Relaxed structures from a DFT study of Cl substituting for Mo at the metastable form of the coincidence interface of tetragonal MoSi2(110) with O-terminated α-quartz SiO2(0001)

They can include metastable forms and reference structures, such as a clean host or a free molecule. Learned potentials proposed many of the starting structures, and made any amorphous part.

A slab (ClMo46O84Si129, net moment 3.6 μB), relaxed in r2SCAN with the first 48 atoms held:
260
Lattice="13.5521 0 0 6.7438 11.755 0 0 0 35.91" pbc="T T F"
Si 11.629 4.915 14.984
Si 16.412 6.561 15.229
Si 6.897 3.696 15.343
Si 12.889 10.057 15.307
Si 10.749 0.169 15.443
Si 2.037 1.526 15.464
O 11.441 3.391 15.498
Si 7.869 8.209 15.552
O 16.243 5.187 16.089
O 13.506 8.804 16.125
O 2.252 0.127 16.235
O 16.265 7.817 16.206
O 7.321 2.45 16.288
O 6.627 4.956 16.338
O 11.479 5.898 16.261
O 17.121 10.687 16.451
O 12.354 11.065 16.483
O 11.217 1.247 16.599
O 8.364 7.029 16.608
O 7.086 9.258 16.568
O 1.825 2.641 16.655
Si 11.406 2.902 17.094
Si 16.162 5.183 17.779
Si 13.852 8.949 17.808
Si 11.579 5.293 17.901
Si 15.999 10.393 17.863
Si 7.041 2.45 17.971
Si 7.023 5.032 18.02
Si 9.335 6.453 18.048
Si 6.999 10.368 17.986
Si 11.564 10.442 18.001
Si 2.583 2.683 18.193
Mo 13.804 3.891 18.23
Mo 16.165 7.792 18.203
Mo 9.335 11.605 18.162
Mo 18.325 11.553 18.248
Mo 4.813 3.811 18.348
Mo 9.316 3.824 18.268
Si 13.864 6.447 18.31
Mo 7.016 7.773 18.266
Mo 11.55 7.816 18.341
Mo 13.792 11.643 18.301
Si 9.194 1.23 18.445
Si 4.851 1.255 18.372
Si 4.839 6.353 18.38
Si 9.421 9.106 18.389
Si 18.327 9.046 18.489
Si 13.203 1.589 18.633
O 3.88 2.501 6.499
O 10.237 9.24 6.722
O 4.845 1.266 6.785
O 8.739 5.08 6.782
O 5.332 7.555 6.795
O 12.908 1.068 6.86
O 15.032 11.206 6.994
O 15.059 5.229 7.104
O 7.735 10.998 7.831
Si 4.482 2.302 7.989
O 8.233 6.04 7.979
O 17.541 9.39 7.968
Si 13.52 0.512 8.24
Si 9.96 9.832 8.201
O 15.644 4.262 8.253
Si 9.053 4.678 8.316
Si 5.044 8.122 8.28
O 9.097 11.273 8.27
O 16.185 9.049 8.381
Si 15.354 10.523 8.403
O 5.634 3.257 8.569
Si 14.59 5.441 8.642
O 10.538 4.719 8.891
O 6.375 8.697 8.986
O 9.103 8.716 9.005
O 11.324 10.264 8.963
O 12.277 0.007 9.148
O 14.402 1.549 9.117
O 8.248 3.498 9.056
O 13.102 5.116 9.102
O 3.601 1.773 9.21
O 14.002 10.099 9.201
O 4.311 7.108 9.306
O 16.296 11.525 9.265
O 15.155 6.666 9.516
Si 6.76 3.431 9.706
Si 7.73 8.614 9.85
Si 11.732 4.974 9.938
Si 2.19 1.687 9.991
Si 12.584 10.152 9.962
Si 17.696 11.652 10.051
Si 16.591 6.888 10.26
O 6.504 4.808 10.511
O 7.721 7.203 10.638
O 6.719 2.171 10.707
O 2.067 3.1 10.77
O 11.42 6.33 10.761
O 12.421 8.805 10.841
O 10.794 1.252 10.922
O 11.861 3.716 10.945
O 7.772 9.833 10.924
O 17.889 10.367 11.034
O 12.563 11.432 10.963
O 2.282 0.479 11.074
O 3.32 5.498 11.05
O 16.437 8.124 11.302
Si 7.166 5.937 11.452
Si 6.375 0.979 11.726
Si 11.922 7.546 11.7
Si 11.227 2.506 11.811
Si 2.563 4.262 11.754
Si 8.367 10.994 11.862
Si 17.18 9.345 12.06
O 8.473 5.298 12.174
O 14.734 4.815 12.391
O 7.763 0.605 12.496
O 6.015 6.39 12.493
O 9.907 3.071 12.575
O 13.176 7.021 12.579
O 10.684 8.016 12.655
O 7.104 11.533 12.725
O 5.236 1.49 12.77
O 3.619 3.657 12.812
O 9.53 10.408 12.838
O 12.353 1.988 12.863
O 16.08 10.186 12.913
O 18.323 8.711 13.033
Si 9.235 4.38 13.247
Si 14.056 5.913 13.349
Si 5.429 7.358 13.639
Si 15.216 11.385 13.561
Si 13.136 0.826 13.657
Si 4.445 2.579 13.665
Si 10.252 9.216 13.65
O 10.439 5.234 13.93
O 15.244 6.667 14.124
O 13.087 5.095 14.349
O 8.138 3.957 14.356
O 11.607 9.698 14.395
O 9.471 0.506 14.526
O 4.319 6.571 14.507
O 14.037 10.762 14.459
O 18.806 11.709 14.536
O 14.227 1.551 14.611
O 3.371 1.828 14.618
O 5.53 3.379 14.559
O 6.721 7.722 14.56
O 9.173 8.721 14.779
Mo 1.441 1.859 20.422
Si 8.22 3.175 20.437
Si 10.451 4.476 20.382
Si 14.953 4.501 20.426
Si 14.996 7.12 20.444
Si 12.708 8.432 20.437
Si 8.194 11.013 20.419
Si 12.713 10.995 20.43
Si 17.193 11.01 20.422
Si 3.674 0.539 20.475
Si 8.178 0.528 20.539
Mo 10.478 1.847 20.517
Mo 5.933 1.86 20.542
Si 3.69 3.199 20.493
Si 12.69 3.28 20.454
Si 5.945 4.451 20.457
Mo 3.678 5.805 20.532
Mo 8.198 5.8 20.463
Mo 12.717 5.816 20.49
Si 5.955 7.089 20.497
Si 10.466 7.105 20.464
Si 8.16 8.387 20.457
Si 17.177 8.396 20.546
Mo 5.943 9.704 20.538
Mo 10.432 9.721 20.549
Mo 14.971 9.705 20.538
Si 12.717 0.452 20.603
Si 4.825 1.22 22.723
Si 9.363 1.227 22.747
Si 2.534 2.523 22.732
Mo 9.338 3.832 22.736
Mo 13.842 3.827 22.732
Si 7.082 5.136 22.71
Si 11.585 5.145 22.743
Si 16.099 5.138 22.745
Si 4.795 6.431 22.718
Si 9.306 6.426 22.688
Si 13.826 6.451 22.708
Mo 11.582 7.753 22.739
Si 9.319 9.059 22.724
Si 13.847 9.069 22.73
Si 18.362 9.059 22.743
Si 16.079 10.355 22.742
Mo 9.289 11.683 22.747
Si 13.859 1.236 22.754
Si 7.074 2.521 22.751
Si 11.588 2.531 22.758
Mo 4.806 3.826 22.751
Mo 7.061 7.741 22.752
Mo 16.096 7.745 22.771
Si 7.059 10.346 22.765
Si 11.579 10.361 22.759
Mo 13.824 11.669 22.773
Mo 18.348 11.664 22.771
Si 10.455 7.104 24.917
Si 3.664 0.546 24.971
Si 12.679 0.545 25.046
Si 8.191 0.581 24.991
Mo 1.422 1.876 24.996
Mo 5.927 1.879 25.009
Mo 10.44 1.863 24.979
Si 8.229 3.203 25.009
Si 5.907 4.456 24.982
Si 14.969 4.499 25.017
Mo 3.686 5.786 24.974
Mo 8.19 5.788 24.979
Mo 12.705 5.824 24.989
Si 5.94 7.077 25.009
Si 14.976 7.138 25.02
Si 8.179 8.375 25.009
Si 12.734 8.433 25.04
Si 17.232 8.412 24.983
Mo 5.935 9.687 24.989
Mo 10.425 9.703 24.972
Mo 14.969 9.722 25.02
Si 8.163 11.018 25.025
Si 3.673 3.171 25.052
Si 12.693 3.214 25.109
Si 10.458 4.452 25.076
Si 12.703 11.005 25.065
Si 17.22 11.013 25.066
Si 13.498 1.598 27.097
Si 4.723 1.111 27.204
Si 9.392 1.24 27.209
Si 7.098 2.539 27.191
Mo 13.949 3.989 27.233
Si 7.019 5.027 27.154
Si 16.13 5.322 27.195
Si 4.776 6.422 27.245
Si 9.406 6.434 27.153
Mo 7.088 7.595 27.233
Mo 11.568 7.799 27.176
Mo 16.136 7.813 27.188
Si 9.344 9.021 27.241
Si 18.392 9.015 27.244
Si 7.068 10.108 27.244
Mo 9.217 11.588 27.196
Mo 13.787 11.724 27.232
Si 2.456 2.292 27.272
Mo 4.769 3.764 27.274
Mo 9.265 3.905 27.273
Si 11.663 5.141 27.26
Si 13.879 6.508 27.294
Si 11.465 10.359 27.304
Si 16.048 10.423 27.309
Mo 18.401 11.574 27.277
Mo 13.782 9.143 27.613
Si 0.379 0.067 28.806
Si 2.537 3.83 28.933
Si 8.081 5.945 29.025
Si 5.854 1.924 29.07
Cl 10.061 2.217 29.128
Si 12.718 7.287 29.321
Si 14.95 7.787 29.391

A slab (ClMo46O84Si129, net moment 3.6 μB), relaxed in r2SCAN with the first 48 atoms held:
260
Lattice="13.5521 0 0 6.7438 11.755 0 0 0 35.91" pbc="T T F"
Si 11.629 4.915 14.984
Si 16.412 6.561 15.229
Si 6.897 3.696 15.343
Si 12.889 10.057 15.307
Si 10.749 0.169 15.443
Si 2.037 1.526 15.464
O 11.441 3.391 15.498
Si 7.869 8.209 15.552
O 16.243 5.187 16.089
O 13.506 8.804 16.125
O 2.252 0.127 16.235
O 16.265 7.817 16.206
O 7.321 2.45 16.288
O 6.627 4.956 16.338
O 11.479 5.898 16.261
O 17.121 10.687 16.451
O 12.354 11.065 16.483
O 11.217 1.247 16.599
O 8.364 7.029 16.608
O 7.086 9.258 16.568
O 1.825 2.641 16.655
Si 11.406 2.902 17.094
Si 16.162 5.183 17.779
Si 13.852 8.949 17.808
Si 11.579 5.293 17.901
Si 15.999 10.393 17.863
Si 7.041 2.45 17.971
Si 7.023 5.032 18.02
Si 9.335 6.453 18.048
Si 6.999 10.368 17.986
Si 11.564 10.442 18.001
Si 2.583 2.683 18.193
Mo 13.804 3.891 18.23
Mo 16.165 7.792 18.203
Mo 9.335 11.605 18.162
Mo 18.325 11.553 18.248
Mo 4.813 3.811 18.348
Mo 9.316 3.824 18.268
Si 13.864 6.447 18.31
Mo 7.016 7.773 18.266
Mo 11.55 7.816 18.341
Mo 13.792 11.643 18.301
Si 9.194 1.23 18.445
Si 4.851 1.255 18.372
Si 4.839 6.353 18.38
Si 9.421 9.106 18.389
Si 18.327 9.046 18.489
Si 13.203 1.589 18.633
O 3.878 2.504 6.498
O 10.239 9.242 6.723
O 4.844 1.27 6.784
O 8.741 5.081 6.783
O 5.329 7.559 6.793
O 12.908 1.074 6.859
O 15.036 11.209 6.994
O 15.061 5.226 7.106
O 7.73 10.998 7.829
Si 4.478 2.305 7.988
O 8.235 6.039 7.982
O 17.537 9.39 7.97
Si 13.516 0.513 8.239
Si 9.956 9.834 8.202
O 15.643 4.258 8.257
Si 9.051 4.675 8.317
Si 5.041 8.123 8.279
O 9.092 11.273 8.268
O 16.181 9.049 8.382
Si 15.35 10.523 8.403
O 5.628 3.261 8.569
Si 14.588 5.439 8.642
O 10.536 4.71 8.894
O 6.371 8.697 8.987
O 9.099 8.716 9.003
O 11.316 10.269 8.968
O 12.27 0.007 9.143
O 14.398 1.546 9.121
O 8.244 3.495 9.054
O 13.099 5.114 9.098
O 3.597 1.773 9.208
O 13.995 10.098 9.194
O 4.307 7.106 9.303
O 16.289 11.523 9.272
O 15.152 6.663 9.518
Si 6.757 3.429 9.705
Si 7.727 8.613 9.849
Si 11.732 4.971 9.938
Si 2.188 1.685 9.992
Si 12.581 10.151 9.962
Si 17.692 11.651 10.051
Si 16.589 6.886 10.26
O 6.505 4.803 10.516
O 7.719 7.2 10.635
O 6.715 2.165 10.701
O 2.064 3.097 10.773
O 11.418 6.327 10.76
O 12.419 8.801 10.836
O 10.794 1.252 10.922
O 11.864 3.715 10.947
O 7.77 9.831 10.925
O 17.889 10.367 11.035
O 12.565 11.425 10.968
O 2.284 0.475 11.072
O 3.319 5.497 11.051
O 16.436 8.124 11.3
Si 7.166 5.936 11.452
Si 6.375 0.976 11.726
Si 11.921 7.543 11.698
Si 11.227 2.506 11.812
Si 2.564 4.261 11.754
Si 8.367 10.992 11.862
Si 17.18 9.345 12.059
O 8.473 5.301 12.175
O 14.736 4.813 12.394
O 7.764 0.607 12.496
O 6.014 6.391 12.492
O 9.907 3.072 12.573
O 13.177 7.019 12.576
O 10.685 8.014 12.655
O 7.105 11.533 12.725
O 5.237 1.488 12.77
O 3.622 3.656 12.81
O 9.53 10.405 12.838
O 12.352 1.987 12.864
O 16.079 10.186 12.913
O 18.322 8.711 13.034
Si 9.235 4.38 13.247
Si 14.056 5.913 13.349
Si 5.428 7.358 13.639
Si 15.216 11.386 13.56
Si 13.137 0.825 13.658
Si 4.446 2.578 13.665
Si 10.252 9.214 13.65
O 10.439 5.234 13.931
O 15.244 6.668 14.124
O 13.086 5.096 14.349
O 8.138 3.957 14.355
O 11.607 9.698 14.395
O 9.472 0.506 14.526
O 4.319 6.57 14.508
O 14.037 10.764 14.459
O 18.806 11.708 14.536
O 14.226 1.551 14.612
O 3.37 1.828 14.617
O 5.531 3.378 14.559
O 6.721 7.723 14.56
O 9.174 8.72 14.779
Mo 1.443 1.854 20.421
Si 8.215 3.174 20.428
Si 12.687 3.277 20.447
Si 10.448 4.475 20.375
Si 14.951 4.499 20.419
Si 14.997 7.12 20.443
Si 12.703 8.432 20.441
Si 8.195 11.011 20.421
Si 12.712 10.994 20.437
Si 17.19 11.009 20.419
Si 3.674 0.535 20.475
Si 8.175 0.524 20.54
Mo 10.475 1.845 20.521
Mo 5.931 1.859 20.544
Si 3.693 3.199 20.488
Si 5.947 4.451 20.454
Mo 3.681 5.803 20.531
Mo 8.199 5.801 20.472
Mo 12.713 5.818 20.486
Si 5.957 7.091 20.498
Si 10.464 7.107 20.468
Si 8.159 8.387 20.461
Si 17.177 8.399 20.544
Mo 5.941 9.704 20.543
Mo 14.968 9.704 20.543
Si 12.712 0.452 20.6
Mo 10.43 9.72 20.557
Si 4.828 1.213 22.73
Si 9.356 1.224 22.727
Si 13.862 1.237 22.748
Si 2.54 2.521 22.71
Mo 9.331 3.823 22.734
Mo 13.843 3.822 22.711
Si 7.082 5.138 22.712
Si 11.587 5.145 22.704
Si 16.102 5.137 22.731
Si 4.801 6.436 22.712
Si 9.305 6.433 22.703
Si 13.827 6.452 22.698
Si 9.319 9.059 22.73
Si 13.84 9.066 22.724
Si 18.359 9.059 22.748
Si 7.068 2.514 22.753
Si 11.583 2.525 22.768
Mo 4.813 3.82 22.752
Mo 7.06 7.747 22.766
Mo 16.099 7.739 22.766
Mo 11.579 7.751 22.761
Si 7.055 10.347 22.769
Si 11.577 10.361 22.778
Si 16.072 10.354 22.764
Mo 9.291 11.685 22.761
Mo 13.817 11.676 22.784
Mo 18.342 11.67 22.773
Si 3.655 0.547 24.993
Si 12.7 0.556 25.019
Mo 1.422 1.896 24.992
Mo 5.932 1.858 25.031
Si 3.687 3.172 25.02
Si 8.207 3.189 24.988
Si 5.92 4.461 24.995
Si 10.432 4.487 24.958
Si 14.949 4.492 24.96
Mo 3.694 5.784 24.951
Mo 8.19 5.78 24.989
Mo 12.723 5.783 24.967
Si 5.95 7.083 25.023
Si 10.47 7.122 24.99
Si 15.01 7.152 24.986
Si 8.184 8.375 25.036
Si 17.224 8.409 25.025
Mo 5.927 9.697 25.003
Mo 10.423 9.712 25.002
Mo 14.985 9.728 24.97
Si 8.159 11.009 25.029
Si 8.205 0.563 25.055
Mo 10.478 1.897 25.052
Si 12.695 3.194 25.118
Si 12.713 8.41 25.079
Si 12.743 10.987 25.088
Si 17.215 11.015 25.051
Si 13.762 1.47 27.147
Si 11.556 5.131 27.131
Si 16.191 5.153 27.057
Si 13.814 6.72 27.054
Si 7.123 2.526 27.216
Mo 9.353 3.847 27.185
Si 6.992 5.061 27.225
Si 4.787 6.426 27.243
Si 9.409 6.464 27.201
Mo 7.083 7.641 27.221
Mo 11.584 7.705 27.242
Mo 16.131 7.705 27.229
Si 16.039 10.379 27.216
Si 11.35 10.484 27.174
Mo 9.168 11.645 27.217
Mo 18.35 11.717 27.22
Mo 7.034 0 27.286
Si 4.713 1.186 27.251
Si 9.369 1.231 27.346
Si 2.504 2.405 27.301
Mo 4.786 3.769 27.255
Mo 13.866 4 27.263
Si 9.32 9.048 27.33
Si 18.372 9 27.268
Si 7.012 10.131 27.277
Mo 11.547 2.559 27.719
Cl 12.739 9.687 28.711
Si 0.276 0.012 28.93
Si 15.102 6.025 29.006
Si 5.948 1.87 29.12
Si 2.733 3.899 29.097
Si 8.197 5.785 29.06
Si 12.707 5.799 29.12

A slab (Mo47O84Si129, net moment 3.1 μB), relaxed in r2SCAN with the first 48 atoms held:
260
Lattice="13.5521 0 0 6.7438 11.755 0 0 0 35.91" pbc="T T F"
Si 11.629 4.915 14.984
Si 16.412 6.561 15.229
Si 6.897 3.696 15.343
Si 12.889 10.057 15.307
Si 10.749 0.169 15.443
Si 2.037 1.526 15.464
O 11.441 3.391 15.498
Si 7.869 8.209 15.552
O 16.243 5.187 16.089
O 13.506 8.804 16.125
O 2.252 0.127 16.235
O 16.265 7.817 16.206
O 7.321 2.45 16.288
O 6.627 4.956 16.338
O 11.479 5.898 16.261
O 17.121 10.687 16.451
O 12.354 11.065 16.483
O 11.217 1.247 16.599
O 8.364 7.029 16.608
O 7.086 9.258 16.568
O 1.825 2.641 16.655
Si 11.406 2.902 17.094
Si 16.162 5.183 17.779
Si 13.852 8.949 17.808
Si 11.579 5.293 17.901
Si 15.999 10.393 17.863
Si 7.041 2.45 17.971
Si 7.023 5.032 18.02
Si 9.335 6.453 18.048
Si 6.999 10.368 17.986
Si 11.564 10.442 18.001
Si 2.583 2.683 18.193
Mo 13.804 3.891 18.23
Mo 16.165 7.792 18.203
Mo 9.335 11.605 18.162
Mo 18.325 11.553 18.248
Mo 4.813 3.811 18.348
Mo 9.316 3.824 18.268
Si 13.864 6.447 18.31
Mo 7.016 7.773 18.266
Mo 11.55 7.816 18.341
Mo 13.792 11.643 18.301
Si 9.194 1.23 18.445
Si 4.851 1.255 18.372
Si 4.839 6.353 18.38
Si 9.421 9.106 18.389
Si 18.327 9.046 18.489
Si 13.203 1.589 18.633
O 3.881 2.502 6.499
O 10.235 9.238 6.722
O 4.845 1.266 6.785
O 8.736 5.082 6.784
O 5.331 7.552 6.796
O 12.908 1.066 6.859
O 15.031 11.204 6.993
O 15.057 5.229 7.104
O 7.735 10.996 7.831
Si 4.483 2.302 7.988
O 8.231 6.04 7.983
O 17.541 9.388 7.965
Si 13.52 0.511 8.24
Si 9.96 9.831 8.201
O 15.643 4.261 8.251
Si 9.052 4.678 8.317
Si 5.044 8.121 8.279
O 9.097 11.272 8.27
O 16.185 9.048 8.381
Si 15.354 10.522 8.403
O 5.634 3.255 8.569
Si 14.589 5.441 8.642
O 10.538 4.721 8.89
O 6.376 8.696 8.984
O 9.104 8.715 9.006
O 11.325 10.263 8.961
O 12.277 0.006 9.148
O 14.402 1.548 9.117
O 8.249 3.498 9.057
O 13.102 5.115 9.102
O 3.6 1.773 9.21
O 14.003 10.098 9.202
O 4.311 7.108 9.307
O 16.296 11.524 9.265
O 15.155 6.665 9.515
Si 6.761 3.431 9.706
Si 7.73 8.614 9.85
Si 11.732 4.973 9.938
Si 2.19 1.686 9.991
Si 12.584 10.152 9.962
Si 17.696 11.65 10.051
Si 16.591 6.887 10.26
O 6.504 4.808 10.51
O 7.72 7.205 10.641
O 6.719 2.171 10.708
O 2.066 3.099 10.77
O 11.42 6.328 10.763
O 12.42 8.805 10.84
O 10.794 1.248 10.925
O 11.86 3.713 10.942
O 7.77 9.834 10.923
O 17.889 10.364 11.033
O 12.562 11.432 10.961
O 2.283 0.478 11.074
O 3.319 5.497 11.05
O 16.436 8.122 11.303
Si 7.166 5.937 11.452
Si 6.375 0.978 11.726
Si 11.922 7.545 11.7
Si 11.227 2.505 11.811
Si 2.563 4.261 11.754
Si 8.367 10.994 11.862
Si 17.18 9.344 12.06
O 8.473 5.297 12.172
O 14.735 4.814 12.392
O 7.763 0.603 12.495
O 6.015 6.388 12.494
O 9.907 3.071 12.575
O 13.177 7.021 12.579
O 10.684 8.015 12.656
O 7.104 11.533 12.725
O 5.237 1.488 12.771
O 3.62 3.655 12.81
O 9.53 10.407 12.838
O 12.353 1.989 12.863
O 16.081 10.186 12.914
O 18.323 8.71 13.033
Si 9.235 4.379 13.247
Si 14.056 5.913 13.349
Si 5.429 7.357 13.64
Si 15.216 11.385 13.56
Si 13.136 0.826 13.657
Si 4.446 2.578 13.665
Si 10.252 9.216 13.65
O 10.439 5.233 13.93
O 15.244 6.667 14.124
O 13.087 5.095 14.349
O 8.138 3.957 14.356
O 11.607 9.699 14.395
O 9.471 0.506 14.526
O 4.319 6.571 14.508
O 14.038 10.761 14.459
O 18.806 11.709 14.536
O 14.227 1.551 14.611
O 3.371 1.828 14.618
O 5.531 3.379 14.558
O 6.722 7.722 14.56
O 9.173 8.722 14.779
Mo 1.442 1.855 20.421
Si 8.215 3.173 20.43
Si 12.686 3.276 20.448
Si 10.446 4.473 20.376
Si 14.951 4.499 20.419
Si 14.996 7.122 20.439
Si 12.705 8.433 20.44
Si 8.195 11.012 20.423
Si 12.713 10.994 20.433
Si 17.191 11.01 20.419
Si 3.674 0.537 20.477
Si 8.174 0.527 20.54
Mo 10.474 1.845 20.524
Mo 5.931 1.857 20.548
Si 3.693 3.199 20.49
Si 5.947 4.45 20.455
Mo 3.679 5.807 20.531
Mo 8.198 5.8 20.47
Mo 12.713 5.816 20.484
Si 5.957 7.092 20.497
Si 10.463 7.107 20.464
Si 8.159 8.388 20.462
Si 17.179 8.399 20.542
Mo 5.942 9.706 20.544
Mo 14.968 9.704 20.544
Si 12.711 0.453 20.603
Mo 10.43 9.721 20.556
Si 4.826 1.216 22.735
Si 9.356 1.223 22.734
Si 2.539 2.519 22.713
Mo 4.811 3.824 22.749
Mo 9.332 3.82 22.738
Mo 13.842 3.821 22.713
Si 7.082 5.136 22.714
Si 11.583 5.14 22.702
Si 16.1 5.135 22.726
Si 4.803 6.435 22.711
Si 9.303 6.43 22.696
Si 13.822 6.451 22.689
Mo 11.579 7.751 22.747
Si 9.32 9.061 22.738
Si 13.842 9.069 22.738
Si 18.362 9.06 22.748
Si 16.073 10.357 22.739
Si 13.861 1.236 22.751
Si 7.07 2.516 22.76
Si 11.582 2.523 22.774
Mo 7.06 7.746 22.764
Mo 16.097 7.753 22.766
Si 7.059 10.347 22.772
Si 11.575 10.362 22.767
Mo 9.289 11.686 22.761
Mo 13.828 11.668 22.791
Mo 18.34 11.665 22.781
Mo 3.691 5.783 24.942
Si 15.007 7.127 24.947
Si 3.665 0.545 25.01
Si 8.206 0.576 25.044
Si 12.701 0.551 25.024
Mo 1.422 1.888 24.994
Mo 5.928 1.875 25.027
Si 3.688 3.167 25.022
Si 8.207 3.182 25.015
Si 5.916 4.461 24.993
Si 10.431 4.479 24.975
Si 14.951 4.477 24.963
Mo 8.191 5.784 24.992
Mo 12.714 5.788 24.954
Si 5.949 7.082 25.022
Si 10.459 7.116 24.954
Si 8.181 8.376 25.031
Si 17.24 8.402 25.013
Mo 5.925 9.696 25.005
Mo 10.428 9.709 24.989
Si 8.172 11.006 25.041
Mo 10.476 1.886 25.054
Si 12.693 3.19 25.132
Si 12.706 8.432 25.057
Mo 14.948 9.706 25.061
Si 12.693 11.018 25.069
Si 17.21 11.012 25.066
Si 13.82 6.615 27.027
Si 13.777 1.456 27.147
Si 16.189 5.189 27.066
Mo 4.764 3.789 27.248
Mo 9.353 3.85 27.201
Si 7.005 5.046 27.204
Si 11.572 5.114 27.178
Si 4.795 6.421 27.244
Si 9.403 6.452 27.203
Mo 7.084 7.629 27.237
Mo 11.601 7.72 27.184
Mo 16.086 7.748 27.184
Mo 9.215 11.622 27.219
Mo 13.811 11.664 27.236
Mo 18.366 11.695 27.226
Si 4.737 1.104 27.282
Si 2.544 2.382 27.273
Si 7.081 2.544 27.266
Mo 13.888 3.987 27.27
Si 9.362 9.022 27.279
Si 18.374 9.014 27.294
Si 7.036 10.124 27.274
Si 9.382 1.234 27.363
Si 11.487 10.306 27.367
Si 16.115 10.352 27.386
Mo 13.851 9.157 27.583
Mo 11.556 2.547 27.739
Si 0.334 0.005 28.927
Si 15.077 6.055 29.048
Si 2.672 3.901 29.063
Si 8.14 5.868 29.055
Si 5.891 1.876 29.151
Si 12.676 5.989 29.162
